Relaxed structures: CaPd2GeSi

In CaPd2GeSi, one Si atom in 5 was replaced by Al, Ga or Sn. All runs used one cell of 25 atoms, in which the atoms and the lattice relaxed.

CaPd2GeSi (I4mm), relaxed in SG4 (VASP):
{"group": "I4mm", "cell": {"a": 4.194, "c": 10.03}, "sites": [["Ca", "2a", 0, 0, 0.9998], ["Ge", "2a", 0, 0, 0.6168], ["Pd", "4b", 0, 0.5, 0.2547], ["Si", "2a", 0, 0, 0.3742]]}

Al substituting for Si in CaPd2GeSi (I4mm), 1 in 5, relaxed in r2SCAN (our DFT code):
{"group": "I4", "cell": {"a": 9.49, "c": 10.088}, "sites": [["Al", "2a", 0, 0, 0.8342], ["Ca", "2a", 0, 0, 0.1989], ["Ca", "8c", 0.0996, 0.3017, 0.6995], ["Ge", "2a", 0, 0, 0.5808], ["Ge", "8c", 0.1017, 0.3004, 0.082], ["Pd", "4b", 0, 0.5, 0.4442], ["Pd", "8c", 0.0991, 0.8004, 0.4433], ["Pd", "8c", 0.1022, 0.7932, 0.9493], ["Si", "8c", 0.0999, 0.2997, 0.325]]}

Al substituting for Si in CaPd2GeSi (I4mm), 1 in 5, relaxed in PBEsol (our DFT code):
{"group": "I4", "cell": {"a": 9.414, "c": 10.062}, "sites": [["Al", "2a", 0, 0, 0.8322], ["Ca", "2a", 0, 0, 0.1991], ["Ca", "8c", 0.0996, 0.3017, 0.6996], ["Ge", "2a", 0, 0, 0.58], ["Ge", "8c", 0.1018, 0.3005, 0.0822], ["Pd", "4b", 0, 0.5, 0.4445], ["Pd", "8c", 0.0992, 0.8001, 0.4432], ["Pd", "8c", 0.1019, 0.7935, 0.9496], ["Si", "8c", 0.1001, 0.2999, 0.325]]}

Al substituting for Si in CaPd2GeSi (I4mm), 1 in 5, relaxed in SG4 (VASP):
{"group": "I4", "cell": {"a": 9.388, "c": 10.099}, "sites": [["Al", "2a", 0, 0, 0.8309], ["Ca", "2a", 0, 0, 0.1992], ["Ca", "8c", 0.0997, 0.3017, 0.6995], ["Ge", "2a", 0, 0, 0.5801], ["Ge", "8c", 0.1018, 0.3005, 0.0829], ["Pd", "4b", 0, 0.5, 0.4447], ["Pd", "8c", 0.0992, 0.7999, 0.4433], ["Pd", "8c", 0.1018, 0.7936, 0.9497], ["Si", "8c", 0.1003, 0.3, 0.3243]]}

Al substituting for Si in CaPd2GeSi (I4mm), 1 in 5, relaxed in HSE06 (our DFT code):
{"group": "I4", "cell": {"a": 9.597, "c": 9.924}, "sites": [["Al", "2a", 0, 0, 0.8403], ["Ca", "2a", 0, 0, 0.1987], ["Ca", "8c", 0.0996, 0.3013, 0.6998], ["Ge", "2a", 0, 0, 0.5813], ["Ge", "8c", 0.1021, 0.3004, 0.0792], ["Pd", "4b", 0, 0.5, 0.4436], ["Pd", "8c", 0.0993, 0.8017, 0.4433], ["Pd", "8c", 0.1031, 0.7909, 0.9493], ["Si", "8c", 0.0983, 0.2991, 0.3262]]}

Ga substituting for Si in CaPd2GeSi (I4mm), 1 in 5, relaxed in r2SCAN (our DFT code):
{"group": "I4", "cell": {"a": 9.49, "c": 10.087}, "sites": [["Ca", "2a", 0, 0, 0.1997], ["Ca", "8c", 0.0993, 0.3007, 0.6998], ["Ga", "2a", 0, 0, 0.8275], ["Ge", "2a", 0, 0, 0.5765], ["Ge", "8c", 0.1012, 0.3, 0.0827], ["Pd", "4b", 0, 0.5, 0.4446], ["Pd", "8c", 0.0996, 0.7992, 0.4432], ["Pd", "8c", 0.1023, 0.793, 0.95], ["Si", "8c", 0.1001, 0.3, 0.3257]]}

Ga substituting for Si in CaPd2GeSi (I4mm), 1 in 5, relaxed in PBEsol (our DFT code):
{"group": "I4", "cell": {"a": 9.413, "c": 10.058}, "sites": [["Ca", "2a", 0, 0, 0.2001], ["Ca", "8c", 0.0993, 0.3007, 0.6998], ["Ga", "2a", 0, 0, 0.8249], ["Ge", "2a", 0, 0, 0.5756], ["Ge", "8c", 0.1012, 0.3001, 0.083], ["Pd", "4b", 0, 0.5, 0.4452], ["Pd", "8c", 0.0999, 0.7987, 0.4432], ["Pd", "8c", 0.1016, 0.7941, 0.95], ["Si", "8c", 0.1004, 0.3003, 0.3259]]}

Ga substituting for Si in CaPd2GeSi (I4mm), 1 in 5, relaxed in SG4 (VASP):
{"group": "I4", "cell": {"a": 9.387, "c": 10.094}, "sites": [["Ca", "2a", 0, 0, 0.2002], ["Ca", "8c", 0.0994, 0.3007, 0.6998], ["Ga", "2a", 0, 0, 0.8241], ["Ge", "2a", 0, 0, 0.5762], ["Ge", "8c", 0.1012, 0.3001, 0.0836], ["Pd", "4b", 0, 0.5, 0.4452], ["Pd", "8c", 0.0999, 0.7988, 0.4432], ["Pd", "8c", 0.1017, 0.7942, 0.9501], ["Si", "8c", 0.1005, 0.3004, 0.3251]]}

Ga substituting for Si in CaPd2GeSi (I4mm), 1 in 5, relaxed in HSE06 (our DFT code):
{"group": "I4", "cell": {"a": 9.613, "c": 9.905}, "sites": [["Ca", "2a", 0, 0, 0.1986], ["Ca", "8c", 0.0992, 0.3006, 0.7], ["Ga", "2a", 0, 0, 0.8337], ["Ge", "2a", 0, 0, 0.5762], ["Ge", "8c", 0.1016, 0.3001, 0.0798], ["Pd", "4b", 0, 0.5, 0.4441], ["Pd", "8c", 0.0998, 0.8004, 0.4432], ["Pd", "8c", 0.1034, 0.79, 0.9502], ["Si", "8c", 0.0984, 0.2994, 0.3272]]}

Sn substituting for Si in CaPd2GeSi (I4mm), 1 in 5, relaxed in r2SCAN (our DFT code):
{"group": "I4", "cell": {"a": 9.631, "c": 10.04}, "sites": [["Ca", "2a", 0, 0, 0.1985], ["Ca", "8c", 0.0988, 0.3023, 0.7005], ["Ge", "2a", 0, 0, 0.5688], ["Ge", "8c", 0.1014, 0.3, 0.0801], ["Pd", "4b", 0, 0.5, 0.4428], ["Pd", "8c", 0.1003, 0.8007, 0.4417], ["Pd", "8c", 0.1083, 0.7795, 0.9553], ["Si", "8c", 0.0955, 0.2985, 0.3252], ["Sn", "2a", 0, 0, 0.8345]]}

Sn substituting for Si in CaPd2GeSi (I4mm), 1 in 5, relaxed in PBEsol (our DFT code):
{"group": "I4", "cell": {"a": 9.563, "c": 9.994}, "sites": [["Ca", "2a", 0, 0, 0.1979], ["Ca", "8c", 0.0988, 0.3022, 0.7008], ["Ge", "2a", 0, 0, 0.5689], ["Ge", "8c", 0.1019, 0.3004, 0.0798], ["Pd", "4b", 0, 0.5, 0.4432], ["Pd", "8c", 0.1005, 0.8009, 0.4416], ["Pd", "8c", 0.108, 0.7799, 0.9555], ["Si", "8c", 0.0954, 0.2987, 0.3251], ["Sn", "2a", 0, 0, 0.8341]]}

Sn substituting for Si in CaPd2GeSi (I4mm), 1 in 5, relaxed in SG4 (VASP):
{"group": "I4", "cell": {"a": 9.522, "c": 10.053}, "sites": [["Ca", "2a", 0, 0, 0.1985], ["Ca", "8c", 0.099, 0.3026, 0.7002], ["Ge", "2a", 0, 0, 0.567], ["Ge", "8c", 0.1018, 0.3007, 0.0816], ["Pd", "4b", 0, 0.5, 0.444], ["Pd", "8c", 0.1003, 0.7993, 0.4414], ["Pd", "8c", 0.1068, 0.7824, 0.9557], ["Si", "8c", 0.097, 0.2993, 0.3249], ["Sn", "2a", 0, 0, 0.8296]]}

Sn substituting for Si in CaPd2GeSi (I4mm), 1 in 5, relaxed in HSE06 (our DFT code):
{"group": "I4", "cell": {"a": 9.829, "c": 9.713}, "sites": [["Ca", "2a", 0, 0, 0.1985], ["Ca", "8c", 0.0981, 0.2997, 0.7034], ["Ge", "2a", 0, 0, 0.5805], ["Ge", "8c", 0.1021, 0.2991, 0.0704], ["Pd", "4b", 0, 0.5, 0.4384], ["Pd", "8c", 0.102, 0.8088, 0.4439], ["Pd", "8c", 0.1136, 0.7685, 0.9542], ["Si", "8c", 0.0873, 0.2952, 0.3247], ["Sn", "2a", 0, 0, 0.8565]]}
